Relaxed structures: In0.375Ga0.625As0.25Sb0.75/Al0.1875Ga0.8125Sb on AlSb(001)

Each layer is strained to the substrate's lattice, and an alloy is one quasirandom cell.

A superlattice of the two layers (Al4As5Ga35In9Sb43), relaxed in r2SCAN:
96
Lattice="8.7186 0 0 0 8.7186 0 0 0 36.6765" pbc="T T T"
In 4.374 0.004 0.756
Ga 4.369 4.356 0.771
In 8.707 4.39 0.847
In 8.706 8.685 0.805
Sb 2.304 4.38 2.412
Sb 6.411 4.377 2.451
Sb 2.203 8.699 2.472
Sb 6.515 8.703 2.517
Ga 2.209 2.188 3.902
Ga 6.503 2.19 3.963
Ga 2.319 6.535 3.979
Ga 6.397 6.533 4.028
Sb 0.024 6.476 5.349
Sb 0.024 2.237 5.402
Sb 4.327 2.147 5.468
As 4.331 6.572 5.468
Ga 4.321 4.458 6.796
Ga 0.054 4.387 6.902
Ga 4.324 8.624 6.966
In 0.044 8.681 7.07
Sb 6.513 4.387 8.247
As 6.397 8.66 8.339
Sb 2.226 4.381 8.417
As 2.333 8.669 8.511
Ga 2.253 2.09 9.84
In 6.479 2.098 9.828
Ga 2.311 6.597 9.94
In 6.405 6.585 9.951
Sb 0.095 2.128 11.37
Sb 0.095 6.589 11.374
Sb 4.271 2.258 11.509
As 4.253 6.47 11.494
In 0.026 4.376 13.036
Ga 4.299 4.47 12.982
In 4.309 8.625 13.022
In 0.038 8.703 13.15
Sb 6.412 4.411 14.597
Sb 2.281 4.409 14.687
Sb 6.489 8.691 14.748
Sb 2.223 8.694 14.842
Ga 6.482 2.23 16.124
Ga 2.225 2.232 16.193
Ga 2.291 6.508 16.315
Ga 6.42 6.509 16.251
Sb 8.697 2.229 17.621
Sb 4.373 2.201 17.715
As 4.372 6.525 17.712
Sb 8.7 6.502 17.676
Al 8.705 0.014 19.13
Ga 4.369 4.467 19.134
Ga 4.366 8.619 19.108
Ga 8.707 4.356 19.2
Sb 2.193 8.705 20.634
Sb 2.196 4.38 20.66
Sb 6.52 4.38 20.682
Sb 6.52 8.705 20.655
Ga 2.212 2.178 22.144
Ga 6.504 2.178 22.16
Ga 2.179 6.547 22.179
Ga 6.538 6.547 22.193
Sb 0.002 2.179 23.637
Sb 4.355 2.179 23.706
Sb 0.003 6.545 23.692
Sb 4.356 6.544 23.699
Al 0.002 0.015 25.196
Ga 4.357 -0.001 25.216
Al 0.002 4.349 25.192
Ga 4.357 4.364 25.214
Sb 2.184 0.005 26.727
Sb 6.535 0.005 26.724
Sb 2.184 4.358 26.728
Sb 6.534 4.358 26.725
Ga 2.186 2.18 28.242
Ga 6.533 2.18 28.241
Ga 2.182 6.542 28.24
Ga 6.536 6.542 28.24
Sb 0.001 2.175 29.747
Sb 4.359 2.177 29.754
Sb 0.001 6.546 29.752
Sb 4.359 6.545 29.755
Ga 0.002 4.359 31.24
Al 0.002 0.004 31.302
Ga 4.358 0.005 31.274
Ga 4.358 4.358 31.254
Sb 6.543 4.356 32.749
Sb 2.206 0.006 32.817
Sb 6.514 0.007 32.81
Sb 2.176 4.356 32.757
Ga 2.186 2.207 34.314
Ga 6.533 2.208 34.303
Ga 2.202 6.514 34.293
Ga 6.518 6.514 34.28
Sb 8.713 6.523 35.745
Sb 8.713 2.192 35.805
Sb 4.366 2.276 35.825
Sb 4.367 6.448 35.828
